Relaxed structures from a DFT study of the gas-phase silylation AlH(CH3)2 + Si2Cl6 → Al(SiCl3)(CH3)2 + SiHCl3

They can include metastable forms and fragments. Learned potentials proposed many of the starting structures.

A free molecule (6 Cl and 2 Si atoms, singlet), relaxed in ωB97X-D3(BJ):
8
pbc="F F F"
Cl 2.289 -0.492 1.225
Si 0.751 -0.874 -0.041
Cl -0.184 -2.585 0.516
Cl 1.454 -1.063 -1.933
Si -0.751 0.874 0.04
Cl -2.289 0.492 -1.224
Cl -1.454 1.063 1.933
Cl 0.184 2.585 -0.516

A free molecule (1 Al, 2 C, 3 Cl, 6 H and 1 Si atoms, singlet), relaxed in ωB97X-D3(BJ):
13
pbc="F F F"
Al -0.25 -0.076 0.21
C -1.436 -1.525 -0.309
H -2.02 -1.234 -1.201
H -2.145 -1.819 0.48
H -0.858 -2.418 -0.605
C -0.266 0.944 1.865
H -0.314 2.027 1.658
H -1.101 0.683 2.534
H 0.676 0.78 2.42
Cl 1.812 2.553 -1.514
Si 1.494 0.525 -1.391
Cl 3.293 -0.315 -0.841
Cl 1.116 -0.123 -3.305

The products' complex (1 Al, 2 C, 6 Cl, 7 H and 2 Si atoms, singlet), relaxed in ωB97X-D3(BJ):
18
pbc="F F F"
Al -0.551 0.638 0.367
C -0.732 1.741 1.962
H -1.246 1.213 2.783
H 0.244 2.09 2.339
H -1.326 2.644 1.734
C -1.929 -0.551 -0.341
H -1.588 -1.187 -1.175
H -2.353 -1.208 0.437
H -2.761 0.058 -0.738
H 0.963 -1.571 -1.459
Cl 0.615 0.868 -3.216
Si 1.079 1.434 -1.285
Cl 3 0.72 -0.971
Cl 1.25 3.484 -1.322
Si 1.249 -2.349 -0.256
Cl 0.994 -1.117 1.399
Cl 3.142 -3.028 -0.205
Cl -0.051 -3.878 -0.053

The reactants' complex (1 Al, 2 C, 6 Cl, 7 H and 2 Si atoms, singlet), relaxed in ωB97X-D3(BJ):
18
pbc="F F F"
Al 0.122 1.048 -0.41
C 1.865 1.793 0.049
H 2.549 1.747 -0.817
H 2.358 1.256 0.874
H 1.782 2.855 0.337
C -1.346 2.131 -1.098
H -1.461 3.063 -0.519
H -1.151 2.429 -2.144
H -2.313 1.603 -1.086
H 0.041 -0.535 -0.741
Cl 2.358 -1.762 0.743
Si 0.651 -2.748 0.269
Cl 0.673 -4.522 1.267
Cl 0.561 -3.174 -1.708
Si -1.21 -1.565 0.978
Cl -2.689 -1.381 -0.388
Cl -2.02 -2.541 2.578
Cl -0.769 0.305 1.815

The reactants' complex (1 Al, 2 C, 6 Cl, 7 H and 2 Si atoms, singlet), relaxed in ωB97X-D3(BJ):
18
pbc="F F F"
Al 0.188 1.112 -0.109
C 1.842 1.991 0.432
H 1.655 2.748 1.213
H 2.295 2.523 -0.424
H 2.598 1.289 0.816
C -1.461 2.081 -0.487
H -1.484 3.052 0.036
H -1.55 2.294 -1.567
H -2.363 1.519 -0.198
H 0.361 -0.363 -0.755
Cl -1.512 -4.454 -0.581
Si -0.828 -2.561 -0.881
Cl -2.443 -1.369 -1.165
Cl 0.361 -2.608 -2.518
Si 0.347 -1.93 1.011
Cl -0.397 -0.208 1.946
Cl 0.042 -3.34 2.457
Cl 2.349 -1.777 0.775
